Relaxed surfaces of Pd6Ag2P (Fm-3m)

Miller indices refer to the conventional cell with roughly a = 8.4 Å. A slab's termination, or an adsorbate's site, needn't be the most stable one. Unless it was free, the lattice is the bulk crystal's, which may come from another functional.

A (111) slab (6 Ag, 3 P and 18 Pd atoms), relaxed in r2SCAN:
27
Lattice="5.8782 0 0 -2.9391 5.0907 0 0 0 26.5422" pbc="T T F"
Pd 2.939 0.112 7.219
Pd 1.566 2.49 7.219
Pd 4.312 2.49 7.219
Ag 0 0 7.337
P 0 3.394 8.446
Pd 0 1.604 9.742
Ag 2.939 1.697 9.667
Pd -1.55 4.289 9.742
Pd 1.55 4.289 9.742
Pd 1.383 0.798 11.999
Pd 4.495 0.798 11.999
Pd 2.939 3.494 11.999
Ag 0 3.394 12.072
P 2.939 1.697 13.271
Ag 0 0 14.471
Pd -1.383 2.595 14.543
Pd 1.383 2.595 14.543
Pd 0 4.991 14.543
Pd 0 1.79 16.8
Pd -1.389 4.196 16.8
Pd 1.389 4.196 16.8
Ag 2.939 1.697 16.876
P 0 0 18.096
Ag 0 3.394 19.205
Pd 1.566 0.904 19.323
Pd 4.312 0.904 19.323
Pd 2.939 3.282 19.323

A (100) slab (6 Ag, 3 P and 18 Pd atoms), relaxed in r2SCAN with the first 9 atoms held:
27
Lattice="5.8782 0 0 0 5.8782 0 0 0 24.9154" pbc="T T F"
Pd 2.939 2.939 11.357
Ag 2.939 0 11.481
Ag 0 2.939 11.481
Pd 0 0 11.605
Pd 1.382 1.382 13.559
Pd 4.496 1.382 13.559
P 2.939 2.939 13.559
Pd 1.382 4.496 13.559
Pd 4.496 4.496 13.559
Pd 0 0 7.231
Ag 2.939 0 7.438
Ag 0 2.939 7.438
Pd 2.939 2.939 7.449
P 0 0 9.411
Pd 1.555 1.555 9.374
Pd 4.323 1.555 9.374
Pd 1.555 4.323 9.374
Pd 4.323 4.323 9.374
Pd 0 0 15.585
Ag 2.939 0 15.611
Ag 0 2.939 15.611
Pd 2.939 2.939 15.749
Pd 1.549 1.549 17.624
Pd 4.329 1.549 17.624
Pd 1.549 4.329 17.624
Pd 4.329 4.329 17.624
P 0 0 17.872

A (311) slab (10 Ag, 5 P and 30 Pd atoms), relaxed in r2SCAN:
45
Lattice="5.8782 0 0 -2.9391 9.7479 0 0 0 25.754" pbc="T T F"
Ag 0 8.464 7.406
Pd 2.939 8.644 7.483
Pd 1.573 3.651 7.693
Pd 4.305 3.651 7.693
P 0 5.203 7.754
Pd 2.939 1.341 8.061
Ag 0 1.524 8.527
Pd -1.571 6.534 8.547
Pd 1.571 6.534 8.547
Pd -1.526 9.16 9.729
Pd 1.526 9.16 9.729
Pd 0 4.377 9.913
Ag 2.939 4.408 9.991
P 2.939 0.953 10.227
Pd 2.939 7.128 10.886
Ag 0 7.041 10.98
Pd 1.374 2.274 11.058
Pd 4.504 2.274 11.058
Ag 0 0.005 12.239
Pd 2.939 0.005 12.268
Pd -1.363 4.763 12.307
Pd 1.363 4.763 12.307
P 2.939 6.203 12.877
Pd -1.363 7.643 13.447
Pd 1.363 7.643 13.447
Pd 0 2.654 13.486
Ag 2.939 2.653 13.515
Pd 1.565 0.385 14.696
Pd 4.314 0.385 14.696
Ag 0 5.366 14.774
Pd 2.939 5.279 14.868
P 0 1.705 15.527
Pd 0 8.029 15.841
Ag 2.939 7.998 15.763
Pd 1.526 3.246 16.025
Pd 4.352 3.246 16.025
Ag 2.939 1.135 17.227
Pd -1.571 5.872 17.207
Pd 1.571 5.872 17.207
Pd 0 1.317 17.693
P 0 7.203 18
Pd -1.573 8.755 18.061
Pd 1.573 8.755 18.061
Pd 2.939 3.762 18.271
Ag 0 3.943 18.348
